Relaxed point defects in GeSn3O8 (C2/c)

Each is one defect in a periodic cell, named by the atoms that it adds and removes. Nearby atoms may have rearranged, and its site needn't be the most stable one. Unless it was free, the lattice is the bulk crystal's, which may come from another functional.

One O vacancy (Ge8O63Sn24, charge +2), loosely relaxed in r2SCAN:
95
Lattice="-0.2026 0 10.231 9.1621 0 5.1262 0 11.262 0" pbc="T T T"
O 1.02 2.363 2.094
O 0.958 7.813 2.25
O 1.231 10.723 2.18
O 3.538 9.015 2.819
O 3.21 6.177 2.917
O 3.481 3.395 2.993
O 3.396 0.724 3.059
Sn -0.066 1.847 3.834
Ge 4.559 1.965 3.846
Sn 4.561 7.478 3.841
Sn 6.772 10.285 3.791
Ge -0.055 7.592 3.855
Sn 2.342 10.3 3.855
Sn 2.291 4.668 3.99
O 5.661 0.673 4.6
O 1.106 6.301 4.627
O 1.204 0.572 4.73
O 5.599 3.383 4.693
O 5.842 6.185 4.739
O 0.993 8.991 4.691
O 0.913 3.458 4.777
O 5.528 9.052 4.8
O 7.992 2.122 5.448
O 3.504 2.254 5.417
O 8.139 7.845 5.428
O 3.456 7.882 5.541
O 7.84 10.666 5.489
O 8.018 4.883 5.634
O 3.331 5.124 5.606
O 3.366 10.561 5.613
Ge 8.913 3.418 6.276
Sn 6.65 0.874 6.367
Sn 2.306 0.952 6.419
Ge -0.125 3.681 6.393
Sn 4.555 3.761 6.448
Sn 2.105 6.629 6.432
Sn 6.941 6.58 6.433
Ge 4.501 9.286 6.381
Sn -0.12 9.427 6.395
Sn 9.123 9.422 6.409
O 0.944 2.272 7.207
O 1.032 4.935 7.177
O 5.583 7.883 7.215
O 5.633 10.534 7.195
O 5.804 5.077 7.324
O 1.141 10.714 7.311
O 5.512 2.199 7.395
O 0.867 7.863 7.406
O 7.831 0.573 8.026
O 8.113 3.432 7.954
O 3.473 9.035 7.958
O 3.413 3.391 8.138
O 3.168 6.212 8.143
O 8.053 8.988 8.118
O 3.313 0.707 8.186
O 8.029 6.283 8.169
Sn -0.157 1.789 8.866
Sn 4.53 7.5 8.911
Sn 6.71 10.313 8.936
Ge 4.447 1.97 8.973
Sn 2.014 4.66 8.958
Sn 6.88 4.675 9.013
Sn 2.249 10.288 8.982
O 5.604 0.712 9.729
O 5.498 3.391 9.819
O 0.93 6.314 9.797
O 0.907 8.972 9.844
O 1.08 0.546 9.856
O 0.753 3.382 9.931
O 5.727 6.194 9.871
O 5.495 9.058 9.933
O 3.402 2.235 10.54
O 8.07 7.837 10.547
O 7.995 2.288 10.644
O 3.437 7.949 10.598
O 7.791 10.726 10.613
O 3.275 10.574 10.733
O 7.901 4.947 10.757
O 2.944 5.018 10.76
Sn 2.087 6.794 11.414
Sn 2.186 0.966 11.527
Sn 6.622 0.991 11.472
Sn 4.395 3.798 11.514
Ge 4.444 9.33 11.502
Sn 6.824 6.611 11.559
O 5.547 10.584 12.281
O 5.643 5.098 12.417
O 5.448 7.894 12.368
O 5.382 2.237 12.499
O 7.703 0.543 13.142
O 7.994 3.401 13.084
O 7.941 8.997 13.225
O 7.857 6.317 13.309
Sn 6.757 4.663 14.076
Ge 8.973 7.603 14.094

One O vacancy (Ge8O63Sn24, charge +1, atomic moments summing to 0.7 μB), loosely relaxed in r2SCAN:
95
Lattice="-0.2026 0 10.231 9.1621 0 5.1262 0 11.262 0" pbc="T T T"
O 1.029 2.315 2.119
O 1.236 10.715 2.183
O 0.956 7.83 2.252
O 3.553 9.032 2.833
O 3.278 6.214 2.918
O 3.514 3.376 2.991
O 3.409 0.708 3.064
Sn -0.07 1.845 3.85
Ge 4.562 1.97 3.841
Sn 2.151 4.678 3.81
Sn 4.571 7.485 3.845
Sn 6.778 10.292 3.801
Ge -0.069 7.607 3.851
Sn 2.343 10.3 3.861
O 5.679 0.684 4.603
O 1.071 6.339 4.624
O 1.2 0.561 4.739
O 5.613 3.376 4.699
O 5.842 6.187 4.748
O 0.982 9.006 4.689
O 0.907 3.419 4.82
O 5.54 9.055 4.811
O 3.513 2.226 5.418
O 8.143 7.849 5.426
O 8.035 2.169 5.498
O 3.244 5.078 5.491
O 3.463 7.882 5.55
O 7.851 10.685 5.497
O 8.024 4.902 5.642
O 3.367 10.56 5.62
Ge 8.989 3.486 6.329
Sn 6.667 0.913 6.372
Sn 2.299 0.956 6.423
Ge -0.127 3.669 6.398
Sn 4.507 3.786 6.405
Sn 2.1 6.596 6.389
Sn 6.937 6.584 6.436
Ge 4.502 9.289 6.388
Sn -0.116 9.42 6.398
Sn 9.129 9.423 6.407
O 0.937 2.26 7.233
O 1.02 4.931 7.183
O 5.578 7.889 7.229
O 5.637 10.548 7.187
O 5.784 5.073 7.309
O 1.143 10.708 7.312
O 5.498 2.221 7.381
O 0.872 7.849 7.393
O 7.826 0.572 8.037
O 8.102 3.421 7.976
O 3.473 9.041 7.968
O 3.406 3.389 8.119
O 3.178 6.2 8.099
O 8.041 8.997 8.113
O 3.314 0.705 8.186
O 8.001 6.299 8.174
Sn -0.161 1.804 8.902
Sn 2.024 4.664 8.949
Sn 4.504 7.493 8.921
Sn 6.696 10.313 8.935
Ge 4.45 1.976 8.96
Sn 6.869 4.676 9.001
Ge -0.178 7.602 8.964
Sn 2.249 10.292 8.987
O 5.602 0.711 9.724
O 5.496 3.39 9.813
O 0.946 6.32 9.782
O 0.904 8.98 9.835
O 1.086 0.545 9.863
O 0.782 3.389 9.941
O 5.722 6.194 9.868
O 5.478 9.056 9.929
O 3.411 2.222 10.535
O 8.051 7.85 10.545
O 3.413 7.927 10.618
O 7.786 10.715 10.615
O 7.98 2.271 10.662
O 3.001 5.018 10.719
O 3.277 10.568 10.737
O 7.894 4.938 10.754
Sn 2.07 6.731 11.449
Sn 2.194 0.961 11.537
Sn 6.623 0.973 11.478
Sn 4.404 3.784 11.521
Ge 4.438 9.315 11.507
Sn 6.825 6.603 11.556
O 5.551 10.574 12.285
O 5.662 5.087 12.419
O 5.465 7.902 12.367
O 5.402 2.222 12.495
O 7.999 3.405 13.099
O 7.714 0.546 13.156
O 7.949 9.004 13.232
O 7.855 6.324 13.311
Sn 6.763 4.666 14.092

One Ge vacancy (Ge7O64Sn24, charge -4), loosely relaxed in r2SCAN:
95
Lattice="-0.2026 0 10.231 9.1621 0 5.1262 0 11.262 0" pbc="T T T"
Sn 2.178 6.545 1.278
Sn -0.024 9.413 1.278
O 1.166 5.057 2.101
O 1.268 10.661 2.164
O 1.188 2.22 2.279
O 0.974 7.884 2.266
O 3.357 6.219 2.946
O 3.572 9.073 2.867
O 3.555 3.374 2.992
O 3.464 0.662 3.052
Sn 2.116 4.648 3.747
Ge 4.557 1.954 3.84
Sn 4.556 7.512 3.84
Sn 6.784 10.339 3.814
Sn 7.001 4.647 3.936
Sn 2.328 10.338 3.867
O 5.649 0.662 4.629
O 1.065 6.37 4.622
O 1.161 0.559 4.747
O 5.557 3.376 4.687
O 5.756 6.22 4.733
O 0.968 9.025 4.685
O 0.911 3.437 4.833
O 5.541 9.073 4.813
O 3.487 2.203 5.408
O 7.921 2.224 5.397
O 8.139 7.885 5.415
O 3.205 5.044 5.474
O 7.847 10.663 5.517
O 7.949 5.057 5.582
O 3.444 7.9 5.562
O 3.348 10.553 5.638
Sn 2.255 0.967 6.425
Sn 6.766 1.012 6.368
Ge -0.125 3.64 6.393
Sn 4.501 3.783 6.389
Sn 6.934 6.546 6.4
Sn 2.091 6.565 6.359
Ge 4.507 9.288 6.406
Sn -0.126 9.406 6.394
O 0.903 2.231 7.228
O 1.01 4.937 7.157
O 5.559 7.878 7.245
O 5.631 10.56 7.172
O 5.71 5.095 7.332
O 1.157 10.67 7.294
O 5.431 2.162 7.35
O 0.872 7.847 7.364
O 7.846 0.502 8.035
O 3.183 6.187 8.042
O 3.466 9.045 7.995
O 7.877 3.27 8.066
O 3.425 3.379 8.089
O 8.032 9.007 8.116
O 3.292 0.703 8.192
O 7.91 6.369 8.212
Sn 9.08 1.928 8.868
Sn 2.019 4.647 8.938
Sn 6.674 10.312 8.912
Sn -0.171 1.927 9.044
Ge 4.456 1.982 8.955
Sn 6.893 4.646 8.972
Sn 4.455 7.452 8.957
Ge -0.174 7.602 8.959
Ge 9.084 7.602 8.954
Sn 2.237 10.311 9
O 5.62 0.704 9.72
O 0.999 6.368 9.699
O 1.033 3.271 9.844
O 5.487 3.379 9.822
O 0.878 9.007 9.796
O 1.065 0.503 9.876
O 5.728 6.187 9.87
O 5.445 9.045 9.917
O 8.039 7.847 10.548
O 3.482 2.162 10.561
O 3.202 5.094 10.579
O 7.755 10.67 10.617
O 8.008 2.232 10.684
O 3.352 7.878 10.667
O 3.281 10.56 10.739
O 7.902 4.936 10.753
Sn 2.147 1.01 11.543
Sn 6.658 0.967 11.487
Sn 4.411 3.782 11.522
Ge 4.404 9.288 11.507
Sn 6.82 6.565 11.553
O 5.467 7.899 12.35
O 5.563 10.553 12.274
O 5.708 5.043 12.439
O 5.424 2.202 12.503
O 8 3.437 13.078
O 7.751 0.557 13.164
O 7.941 9.024 13.228
O 7.846 6.37 13.29

One Ge vacancy (Ge7O64Sn24, charge -3, atomic moments summing to 0.8 μB), loosely relaxed in r2SCAN:
95
Lattice="-0.2026 0 10.231 9.1621 0 5.1262 0 11.262 0" pbc="T T T"
Sn 2.19 6.561 1.267
Sn -0.025 9.412 1.278
O 1.155 5.025 2.087
O 1.264 10.667 2.165
O 1.196 2.228 2.286
O 0.971 7.866 2.261
O 3.34 6.214 2.946
O 3.569 9.068 2.866
O 3.551 3.382 2.992
O 3.458 0.67 3.054
Ge 4.557 1.959 3.84
Sn 2.129 4.646 3.766
Sn 4.555 7.507 3.84
Sn 6.784 10.335 3.815
Sn 6.986 4.647 3.916
Sn 2.328 10.334 3.867
O 5.658 0.671 4.627
O 1.069 6.359 4.61
O 1.165 0.563 4.744
O 5.561 3.383 4.686
O 5.771 6.215 4.733
O 0.969 9.021 4.684
O 0.908 3.44 4.83
O 5.543 9.068 4.815
O 3.49 2.209 5.408
O 7.915 2.234 5.391
O 8.142 7.868 5.419
O 3.214 5.051 5.481
O 7.851 10.669 5.515
O 7.957 5.027 5.593
O 3.447 7.898 5.559
O 3.351 10.557 5.634
Sn 2.261 0.967 6.424
Sn 6.757 1.003 6.372
Ge -0.125 3.647 6.392
Sn 4.502 3.78 6.394
Sn 2.091 6.572 6.359
Sn 6.923 6.56 6.411
Ge 4.505 9.291 6.404
Sn -0.126 9.41 6.393
O 0.907 2.238 7.231
O 1.012 4.938 7.158
O 5.556 7.881 7.246
O 5.635 10.56 7.172
O 5.731 5.087 7.318
O 1.155 10.676 7.295
O 5.442 2.171 7.355
O 0.87 7.846 7.365
O 7.846 0.511 8.036
O 3.181 6.186 8.047
O 3.467 9.045 7.991
O 7.903 3.283 8.052
O 3.423 3.38 8.092
O 8.033 9.002 8.114
O 3.294 0.705 8.191
O 7.928 6.354 8.203
Sn 9.079 1.916 8.885
Sn 2.02 4.646 8.936
Sn 6.674 10.31 8.915
Sn -0.169 1.915 9.027
Ge 4.456 1.98 8.955
Sn 6.892 4.644 8.975
Sn 4.456 7.457 8.956
Ge -0.174 7.604 8.954
Ge 9.084 7.603 8.958
Sn 2.237 10.31 8.997
O 5.618 0.706 9.721
O 0.982 6.354 9.709
O 5.489 3.38 9.819
O 0.878 9.003 9.798
O 1.067 0.512 9.876
O 1.007 3.285 9.861
O 5.73 6.185 9.865
O 5.445 9.044 9.921
O 8.041 7.846 10.547
O 3.469 2.171 10.555
O 3.179 5.086 10.594
O 7.756 10.675 10.616
O 8.006 2.237 10.683
O 3.355 7.881 10.665
O 3.277 10.56 10.739
O 7.9 4.938 10.754
Sn 2.157 1.001 11.541
Sn 6.651 0.966 11.488
Sn 4.41 3.779 11.516
Ge 4.406 9.291 11.509
Sn 6.819 6.572 11.552
O 5.561 10.556 12.278
O 5.698 5.05 12.431
O 5.463 7.897 12.353
O 5.421 2.208 12.503
O 8.004 3.44 13.083
O 7.747 0.562 13.167
O 7.941 9.021 13.229
O 7.843 6.359 13.3

One Sn vacancy (Ge8O64Sn23, charge -4), loosely relaxed in r2SCAN:
95
Lattice="-0.2026 0 10.231 9.1621 0 5.1262 0 11.262 0" pbc="T T T"
Sn 0.038 9.301 1.3
O 1.023 4.84 2.038
O 0.971 2.177 2.116
O 1.251 10.702 2.167
O 0.973 7.896 2.368
O 3.46 6.068 2.933
O 3.62 9.099 2.889
O 3.464 3.317 2.978
O 3.418 0.69 3.079
Sn 2.13 4.801 3.653
Ge 4.542 1.979 3.837
Sn 4.505 7.438 3.798
Ge -0.06 7.62 3.805
Sn 6.784 10.271 3.827
Sn -0.064 1.875 3.854
Sn 2.322 10.274 3.853
O 5.705 0.698 4.607
O 1.054 6.351 4.625
O 1.204 0.57 4.739
O 5.572 3.382 4.69
O 0.96 9.059 4.732
O 0.924 3.457 4.785
O 5.833 6.2 4.751
O 5.545 9.016 4.818
O 3.516 2.179 5.433
O 8.105 7.845 5.405
O 8.069 2.238 5.529
O 3.193 5.033 5.481
O 3.436 7.88 5.539
O 7.88 10.655 5.527
O 7.941 4.884 5.633
O 3.371 10.548 5.611
Sn 2.301 0.921 6.44
Sn 6.735 0.941 6.368
Ge 9.126 3.649 6.41
Ge -0.081 3.678 6.385
Sn 4.447 3.785 6.413
Sn 2.088 6.551 6.364
Sn 6.915 6.583 6.438
Ge 4.507 9.254 6.39
O 0.922 2.221 7.214
O 1.037 4.906 7.198
O 5.635 10.562 7.159
O 5.76 5.044 7.3
O 0.865 7.843 7.344
O 5.524 7.859 7.264
O 1.158 10.688 7.326
O 5.475 2.199 7.358
O 8.02 3.354 7.98
O 3.205 6.206 8.021
O 3.471 9.069 7.955
O 7.815 0.582 8.072
O 3.379 3.389 8.13
O 7.978 9.026 8.11
O 3.323 0.698 8.199
O 7.922 6.321 8.191
Sn -0.151 1.859 8.943
Sn 6.68 10.327 8.924
Ge 4.441 2.011 8.964
Sn 6.86 4.665 8.992
Sn 4.401 7.48 9.026
Ge -0.149 7.551 8.958
Sn 2.264 10.263 9.035
Sn 2.017 4.822 9.095
O 5.602 0.722 9.728
O 0.865 6.319 9.681
O 0.802 9.063 9.74
O 1.109 0.571 9.846
O 5.536 3.351 9.826
O 5.764 6.218 9.84
O 0.817 3.389 9.939
O 5.515 9.076 9.928
O 3.309 5.112 10.531
O 8.056 7.851 10.533
O 3.422 2.211 10.553
O 3.334 8.081 10.58
O 7.79 10.732 10.626
O 7.998 2.258 10.686
O 7.918 4.933 10.734
O 3.304 10.654 10.751
Sn 6.616 0.966 11.498
Sn 4.355 3.837 11.53
Sn 6.813 6.602 11.532
Ge 4.385 9.27 11.487
Sn 9.032 9.414 11.538
Sn 2.186 0.974 11.551
O 5.564 10.554 12.289
O 5.741 5.02 12.387
O 5.46 7.887 12.353
O 5.394 2.223 12.497
O 8.01 3.415 13.099
O 7.725 0.56 13.188
O 7.911 8.983 13.201
O 7.806 6.336 13.275
Sn 6.759 4.675 14.102

One Sn vacancy (Ge8O64Sn23, charge -3, atomic moments summing to 0.8 μB), loosely relaxed in r2SCAN:
95
Lattice="-0.2026 0 10.231 9.1621 0 5.1262 0 11.262 0" pbc="T T T"
Sn 0.034 9.313 1.3
O 1.034 4.844 2.023
O 0.976 2.182 2.114
O 1.252 10.695 2.169
O 0.973 7.889 2.361
O 3.463 6.06 2.928
O 3.612 9.088 2.887
O 3.465 3.323 2.983
O 3.418 0.689 3.077
Sn 2.12 4.786 3.662
Ge 4.543 1.974 3.841
Sn 4.515 7.447 3.8
Ge -0.065 7.617 3.809
Sn 6.781 10.276 3.827
Sn -0.064 1.87 3.85
Sn 2.326 10.278 3.855
O 5.705 0.699 4.611
O 1.058 6.348 4.619
O 1.203 0.567 4.739
O 5.576 3.38 4.69
O 5.833 6.2 4.747
O 0.964 9.049 4.725
O 0.923 3.455 4.785
O 5.547 9.019 4.82
O 3.516 2.186 5.434
O 8.115 7.843 5.409
O 8.069 2.241 5.527
O 3.199 5.044 5.474
O 3.441 7.878 5.538
O 7.88 10.657 5.524
O 7.956 4.894 5.625
O 3.37 10.549 5.613
Sn 2.298 0.928 6.435
Sn 6.734 0.945 6.372
Ge 9.121 3.64 6.408
Ge -0.088 3.675 6.384
Sn 4.456 3.787 6.406
Sn 2.089 6.557 6.363
Sn 6.914 6.583 6.437
Ge 4.507 9.26 6.391
O 0.923 2.228 7.217
O 1.033 4.912 7.199
O 5.636 10.563 7.16
O 5.761 5.049 7.299
O 0.865 7.842 7.35
O 5.527 7.862 7.261
O 1.155 10.691 7.322
O 5.475 2.207 7.364
O 8.03 3.363 7.98
O 3.188 6.209 8.044
O 3.469 9.068 7.957
O 7.816 0.581 8.07
O 3.385 3.4 8.134
O 7.984 9.021 8.11
O 3.318 0.706 8.196
O 7.929 6.32 8.188
Sn -0.156 1.854 8.94
Ge -0.165 7.58 8.949
Sn 6.68 10.326 8.925
Ge 4.443 2.007 8.966
Sn 6.86 4.665 8.991
Sn 4.416 7.489 9.016
Sn 2.262 10.273 9.026
Sn 2.024 4.782 9.062
O 5.602 0.725 9.729
O 0.863 6.316 9.698
O 0.817 9.046 9.745
O 1.104 0.568 9.847
O 5.519 3.366 9.828
O 5.752 6.209 9.845
O 0.813 3.396 9.932
O 5.509 9.076 9.93
O 8.056 7.848 10.535
O 3.415 2.218 10.553
O 3.265 5.114 10.569
O 3.34 8.061 10.586
O 7.789 10.73 10.623
O 7.995 2.261 10.681
O 7.917 4.935 10.734
O 3.303 10.64 10.746
Sn 6.617 0.965 11.495
Sn 4.364 3.823 11.543
Sn 6.816 6.599 11.535
Ge 4.39 9.271 11.494
Sn 9.033 9.416 11.53
Sn 2.186 0.966 11.551
O 5.562 10.554 12.29
O 5.738 5.024 12.39
O 5.462 7.883 12.353
O 5.394 2.219 12.5
O 8.009 3.415 13.097
O 7.722 0.558 13.185
O 7.913 8.989 13.2
O 7.822 6.333 13.285
Sn 6.758 4.67 14.103

One interstitial O atom (Ge8O65Sn24, charge -2), loosely relaxed in r2SCAN:
97
Lattice="-0.2026 0 10.231 9.1621 0 5.1262 0 11.262 0" pbc="T T T"
Sn 2.181 6.533 1.261
O 1.124 4.867 2.04
O 0.99 2.237 2.153
O 0.983 7.833 2.232
O 1.199 10.727 2.227
O 3.425 6.055 2.823
O 3.506 3.312 2.949
O 3.511 9.039 2.871
O 3.444 0.684 3.053
Ge 4.569 1.961 3.843
Sn 2.201 4.587 3.796
Sn 4.494 7.447 3.841
Ge 0.029 7.525 3.837
Sn 6.735 10.29 3.813
Sn 2.337 10.323 3.889
O 1.405 6.353 4.335
O 5.681 0.692 4.641
O 1.266 0.635 4.717
O 5.587 3.4 4.668
O 0.963 9.046 4.681
O 0.879 3.42 4.798
O 5.804 6.198 4.761
O 5.508 9.038 4.82
O 3.508 2.21 5.418
O 3.208 5.039 5.521
O 8.127 7.835 5.469
O 3.416 7.872 5.542
O 7.839 10.673 5.51
O 8.058 2.218 5.58
O 7.966 4.91 5.628
O 3.376 10.578 5.639
Sn 1.903 6.646 6.31
Sn 6.694 0.886 6.43
Ge 9.099 3.628 6.413
Sn 4.495 3.779 6.4
Ge 4.492 9.277 6.417
Sn 2.27 0.958 6.453
Sn 6.904 6.576 6.457
Sn 9.111 9.416 6.456
O 0.954 4.944 7.145
O 0.885 2.261 7.239
O 5.669 10.487 7.246
O 5.762 5.054 7.324
O 5.518 7.848 7.258
O 1.095 10.711 7.294
O 5.467 2.191 7.38
O 0.966 7.988 7.552
O 3.362 9.011 7.897
O 8.054 3.389 7.987
O 3.112 6.182 7.99
O 7.804 0.494 8.075
O 3.369 3.347 8.094
O 8.054 8.926 8.147
O 3.297 0.682 8.202
O 7.978 6.294 8.199
Sn 2.007 4.669 8.887
Sn 4.355 7.464 8.933
Sn 9.028 1.802 8.993
Ge 4.437 1.954 8.975
Sn 6.855 4.673 9.013
Ge -0.179 7.632 8.997
Sn 2.198 10.265 8.979
Sn 6.716 10.164 9.113
O 5.593 0.707 9.747
O 0.924 6.305 9.745
O 1.066 0.572 9.849
O 5.465 3.392 9.788
O 5.744 6.275 9.83
O 5.045 9.224 9.779
O 0.794 3.405 9.928
O 0.852 9.021 9.888
O 3.41 2.216 10.556
O 3.132 5.048 10.551
O 7.972 11.02 10.563
O 7.93 2.336 10.66
O 3.283 7.844 10.667
O 7.18 8.735 10.688
O 7.818 4.894 10.758
O 8.854 7.177 10.777
O 3.15 10.558 10.788
Sn 2.157 0.967 11.549
Sn 6.622 0.987 11.488
Ge 8.99 3.671 11.503
Sn 4.423 3.826 11.512
Sn 6.903 6.803 11.467
Ge 4.344 9.282 11.511
Sn 8.943 9.387 11.498
O 5.533 10.559 12.261
O 5.711 5.12 12.36
O 5.373 7.894 12.384
O 5.41 2.239 12.5
O 7.983 3.433 13.116
O 7.662 0.583 13.208
O 7.822 6.4 13.303
O 7.945 9.04 13.309
Sn 8.95 1.851 14.088
Sn 6.75 4.73 14.061

One interstitial O atom (Ge8O65Sn24, charge -1, atomic moments summing to 0.9 μB), loosely relaxed in r2SCAN:
97
Lattice="-0.2026 0 10.231 9.1621 0 5.1262 0 11.262 0" pbc="T T T"
Sn 2.19 6.545 1.247
Sn 2.362 0.966 1.321
O 1.12 4.894 2.047
O 1.002 2.249 2.146
O 0.991 7.84 2.23
O 1.204 10.718 2.216
O 3.36 6.111 2.872
O 3.515 9.05 2.881
O 3.505 3.333 2.966
O 3.428 0.688 3.061
Ge 4.557 1.962 3.846
Sn 2.184 4.614 3.802
Ge 0.005 7.541 3.791
Sn 6.744 10.297 3.817
Sn 4.504 7.461 3.852
Sn 2.32 10.318 3.892
O 1.294 6.332 4.455
O 5.68 0.694 4.634
O 1.233 0.611 4.732
O 5.593 3.385 4.68
O 0.937 9.03 4.685
O 0.892 3.421 4.806
O 5.804 6.195 4.755
O 5.519 9.043 4.826
O 3.505 2.215 5.42
O 3.234 5.05 5.515
O 8.139 7.837 5.455
O 3.429 7.888 5.549
O 7.846 10.687 5.507
O 8.066 2.236 5.569
O 7.977 4.918 5.626
O 3.364 10.574 5.64
Sn 2.022 6.614 6.346
Sn 6.706 0.923 6.405
Sn 2.273 0.966 6.448
Ge 9.112 3.644 6.41
Sn 4.504 3.776 6.403
Sn 6.902 6.584 6.439
Ge 4.495 9.291 6.415
Sn 9.122 9.42 6.424
O 0.97 4.95 7.147
O 0.901 2.269 7.25
O 5.66 10.521 7.22
O 5.766 5.061 7.316
O 5.527 7.868 7.259
O 1.106 10.713 7.298
O 5.475 2.199 7.381
O 0.924 7.926 7.462
O 3.387 9.023 7.928
O 8.067 3.399 7.984
O 3.15 6.179 8.027
O 7.811 0.525 8.063
O 3.378 3.355 8.095
O 8.044 8.948 8.13
O 3.299 0.691 8.197
O 7.97 6.3 8.167
Sn 2.014 4.659 8.897
Sn 4.389 7.483 8.946
Sn 9.05 1.826 8.98
Ge 4.44 1.962 8.969
Sn 6.861 4.675 9.001
Sn 6.704 10.233 9.026
Sn 2.208 10.286 8.982
O 5.592 0.714 9.739
O 0.939 6.311 9.729
O 5.474 3.388 9.794
O 5.73 6.249 9.836
O 5.151 9.209 9.828
O 1.067 0.566 9.857
O 0.799 3.408 9.932
O 0.869 9.005 9.852
O 3.404 2.214 10.549
O 3.132 5.05 10.57
O 7.903 10.934 10.569
O 7.96 2.297 10.667
O 8.64 7.219 10.663
O 3.305 7.864 10.667
O 7.201 8.622 10.719
O 7.809 4.867 10.769
O 3.176 10.564 10.779
Sn 6.616 0.986 11.487
Ge 9.002 3.663 11.51
Sn 4.409 3.799 11.51
Sn 6.815 6.691 11.523
Ge 4.339 9.293 11.526
Sn 8.966 9.409 11.518
O 5.548 10.546 12.264
O 5.672 5.099 12.397
O 5.364 7.886 12.392
O 5.399 2.23 12.5
O 7.985 3.425 13.114
O 7.676 0.576 13.194
O 7.817 6.376 13.306
O 7.956 9.039 13.302
Sn 8.959 1.848 14.085
Sn 6.752 4.7 14.084
Ge 8.983 7.618 14.102

One interstitial Ge atom (Ge9O64Sn24, charge +4), loosely relaxed in r2SCAN:
97
Lattice="-0.2026 0 10.231 9.1621 0 5.1262 0 11.262 0" pbc="T T T"
Sn 1.944 1.049 1.28
Sn 2.167 6.597 1.25
O 1.099 4.984 2.064
O 1.035 2.452 2.23
O 1.177 10.711 2.193
O 0.979 7.873 2.258
O 3.488 0.72 2.821
O 3.571 9.022 2.843
O 3.327 6.177 2.895
O 3.6 3.371 2.977
Sn -0.07 1.905 3.831
Sn 2.164 4.698 3.791
Ge -0.068 7.595 3.829
Ge 4.587 2.037 3.915
Sn 4.548 7.454 3.883
Sn 2.328 10.255 3.855
Sn 6.797 10.282 3.852
O 1.283 0.631 4.637
O 5.704 0.715 4.585
O 1.087 6.351 4.601
O 5.668 3.37 4.692
O 0.98 9.006 4.678
O 0.96 3.453 4.808
O 5.826 6.186 4.759
O 5.539 9.065 4.809
O 3.526 2.249 5.414
O 8.136 7.861 5.392
O 3.261 5.107 5.467
O 3.453 7.933 5.549
O 7.862 10.716 5.538
O 8.164 2.24 5.609
O 7.998 4.971 5.613
O 3.395 10.611 5.572
Sn 2.295 0.977 6.399
Sn 6.731 0.977 6.385
Ge -0.065 3.759 6.365
Sn 4.512 3.847 6.392
Ge 9.092 3.761 6.422
Sn 2.107 6.625 6.35
Sn 6.917 6.624 6.434
Ge 4.512 9.33 6.392
Sn -0.084 9.377 6.393
Sn 9.112 9.377 6.392
O 0.868 2.245 7.181
O 1.028 4.972 7.173
O 5.574 7.933 7.234
O 5.631 10.611 7.21
O 1.163 10.717 7.246
O 5.764 5.107 7.318
O 5.5 2.249 7.37
O 0.891 7.862 7.393
O 8.064 3.451 7.978
O 3.198 6.186 8.026
O 3.487 9.066 7.975
O 7.741 0.631 8.149
O 3.361 3.371 8.097
O 8.045 9.005 8.105
O 3.322 0.715 8.199
O 7.938 6.35 8.183
Sn -0.17 1.946 8.944
Ge 4.44 2.035 8.87
Sn 2.031 4.717 8.917
Sn 4.479 7.454 8.9
Ge -0.169 7.609 8.945
Sn 2.228 10.283 8.932
Sn 6.695 10.252 8.927
Sn 6.86 4.698 8.995
O 0.958 6.341 9.725
O 1.041 0.54 9.758
O 5.429 3.368 9.81
O 0.891 9.027 9.809
O 5.699 6.177 9.891
O 5.456 9.019 9.94
O 5.535 0.718 9.961
O 0.865 3.406 9.974
O 8.049 7.872 10.525
O 7.994 2.444 10.564
O 3.096 5.042 10.611
O 3.345 7.843 10.611
O 7.846 10.707 10.59
O 3.415 1.992 10.663
O 7.926 4.98 10.722
O 3.314 10.549 10.791
Ge 4.409 0.604 11.507
Sn 7.073 1.042 11.504
Sn 4.413 3.877 11.508
Sn 6.862 6.597 11.534
Ge 4.41 9.058 11.506
O 5.508 10.552 12.222
O 5.405 1.992 12.353
O 5.728 5.044 12.405
O 5.479 7.845 12.401
O 7.96 3.408 13.046
O 7.931 9.028 13.206
O 7.782 0.539 13.256
O 7.866 6.341 13.291
Sn 6.792 4.719 14.1
